Relaxed surfaces of BaW4N6 (Pmm2)

Miller indices refer to the conventional cell with roughly a = 5.8 Å, b = 9.7 Å, c = 5.0 Å. A slab's termination, or an adsorbate's site, needn't be the most stable one. Unless it was free, the lattice is the bulk crystal's, which may come from another functional.

A (010) slab with Ba2 beyond the crystal's formula (10 Ba, 48 N and 32 W atoms), relaxed in r2SCAN:
90
Lattice="5.0154 0 0 0 11.5369 0 0 0 34.9091" pbc="T T F"
Ba 0.977 1.857 8.137
Ba 0.977 9.68 8.137
Ba 3.395 5.768 8.169
N 0.057 0 9.964
N 2.549 1.457 10.032
N 2.526 4.319 10.038
N 2.526 7.218 10.038
N 2.549 10.08 10.032
N 0.02 2.919 10.057
N 0.031 5.768 10.051
N 0.02 8.618 10.057
W 1.707 0 11.236
W 4.206 1.438 11.23
W 4.206 10.099 11.23
W 1.703 2.892 11.269
W 4.199 4.328 11.267
W 1.684 5.768 11.259
W 4.199 7.209 11.267
W 1.703 8.645 11.269
N 0.035 0 12.647
N 2.54 1.436 12.667
N 0.019 2.88 12.671
N 2.531 4.334 12.683
N 0.02 5.768 12.687
N 2.531 7.203 12.683
N 0.019 8.657 12.671
N 2.54 10.101 12.667
W 1.701 0 14.105
W 4.208 1.441 14.095
W 1.695 2.882 14.092
W 4.203 4.323 14.116
W 1.692 5.768 14.125
W 4.203 7.214 14.116
W 1.695 8.655 14.092
W 4.208 10.096 14.095
N 0.053 0 15.3
N 2.541 1.445 15.32
N 0.012 2.878 15.298
N 2.533 4.316 15.333
N 0.045 5.768 15.324
N 2.533 7.221 15.333
N 0.012 8.659 15.298
N 2.541 10.092 15.32
Ba 3.58 0 17.455
Ba 1.454 2.877 17.455
Ba 3.556 5.768 17.455
Ba 1.454 8.66 17.455
N 0.053 0 19.609
N 2.541 1.445 19.589
N 0.012 2.878 19.612
N 2.533 4.316 19.577
N 0.045 5.768 19.586
N 2.533 7.221 19.577
N 0.012 8.659 19.612
N 2.541 10.092 19.589
W 1.701 0 20.804
W 4.208 1.441 20.814
W 1.695 2.882 20.817
W 4.203 4.323 20.793
W 1.692 5.768 20.785
W 4.203 7.214 20.793
W 1.695 8.655 20.817
W 4.208 10.096 20.814
N 2.54 1.436 22.242
N 0.019 2.88 22.238
N 2.531 4.334 22.226
N 0.02 5.768 22.222
N 2.531 7.203 22.226
N 0.019 8.657 22.238
N 2.54 10.101 22.242
N 0.035 0 22.263
W 1.703 2.892 23.64
W 4.199 4.328 23.642
W 1.684 5.768 23.65
W 4.199 7.209 23.642
W 1.703 8.645 23.64
W 1.707 0 23.673
W 4.206 1.438 23.679
W 4.206 10.099 23.679
N 0.057 0 24.945
N 2.549 1.457 24.878
N 0.02 2.919 24.852
N 2.526 4.319 24.872
N 0.031 5.768 24.858
N 2.526 7.218 24.872
N 0.02 8.618 24.852
N 2.549 10.08 24.878
Ba 3.395 5.768 26.741
Ba 0.977 1.857 26.772
Ba 0.977 9.68 26.772

A (010) slab (8 Ba, 48 N and 32 W atoms), relaxed in r2SCAN:
88
Lattice="5.0154 0 0 0 11.5369 0 0 0 34.9091" pbc="T T F"
Ba 0.867 4.419 8.192
Ba 3.375 11.383 8.192
N 2.536 1.404 10.03
N 0.028 2.859 10.028
N 2.537 4.297 10.041
N 0.03 11.502 10.042
N 0.023 5.741 10.058
N 2.527 7.171 10.061
N 0.019 8.629 10.059
N 2.529 10.059 10.057
W 4.205 1.417 11.244
W 1.697 2.845 11.242
W 4.191 7.19 11.224
W 1.684 8.608 11.22
W 4.194 4.294 11.257
W 1.699 5.75 11.267
W 4.206 10.05 11.264
W 1.686 11.506 11.259
N 2.533 1.405 12.675
N 0.019 2.853 12.669
N 2.527 4.297 12.682
N 0.017 5.743 12.687
N 2.527 7.181 12.693
N 0.012 8.613 12.687
N 2.524 10.06 12.687
N 0.02 11.505 12.682
W 4.202 1.412 14.102
W 1.691 2.851 14.084
W 4.199 4.294 14.104
W 1.689 5.737 14.117
W 4.197 7.179 14.103
W 1.686 8.621 14.085
W 4.197 10.061 14.108
W 1.691 11.504 14.113
N 2.531 1.418 15.322
N 0.008 2.852 15.292
N 2.529 4.285 15.326
N 0.041 5.735 15.317
N 2.527 7.186 15.327
N 0.003 8.621 15.297
N 2.527 10.056 15.327
N 0.042 11.506 15.315
Ba 1.442 2.849 17.455
Ba 3.554 5.737 17.455
Ba 1.442 8.62 17.455
Ba 3.557 11.504 17.455
N 2.531 1.418 19.587
N 0.008 2.852 19.617
N 2.529 4.285 19.584
N 0.041 5.735 19.593
N 2.527 7.186 19.583
N 0.003 8.621 19.612
N 2.527 10.056 19.583
N 0.042 11.506 19.594
W 4.202 1.412 20.807
W 1.691 2.851 20.825
W 4.199 4.294 20.805
W 1.689 5.737 20.792
W 4.197 7.179 20.806
W 1.686 8.621 20.824
W 4.197 10.061 20.801
W 1.691 11.504 20.797
N 2.533 1.405 22.234
N 0.019 2.853 22.24
N 2.527 4.297 22.228
N 0.017 5.743 22.222
N 2.527 7.181 22.216
N 0.012 8.613 22.222
N 2.524 10.06 22.223
N 0.02 11.505 22.228
W 1.699 5.75 23.642
W 4.206 10.05 23.645
W 1.686 11.506 23.65
W 4.205 1.417 23.665
W 1.697 2.845 23.667
W 4.194 4.294 23.652
W 4.191 7.19 23.686
W 1.684 8.608 23.689
N 2.527 7.171 24.848
N 0.019 8.629 24.85
N 2.536 1.404 24.879
N 0.028 2.859 24.881
N 2.537 4.297 24.868
N 0.023 5.741 24.851
N 2.529 10.059 24.852
N 0.03 11.502 24.867
Ba 0.867 4.419 26.717
Ba 3.375 11.383 26.717
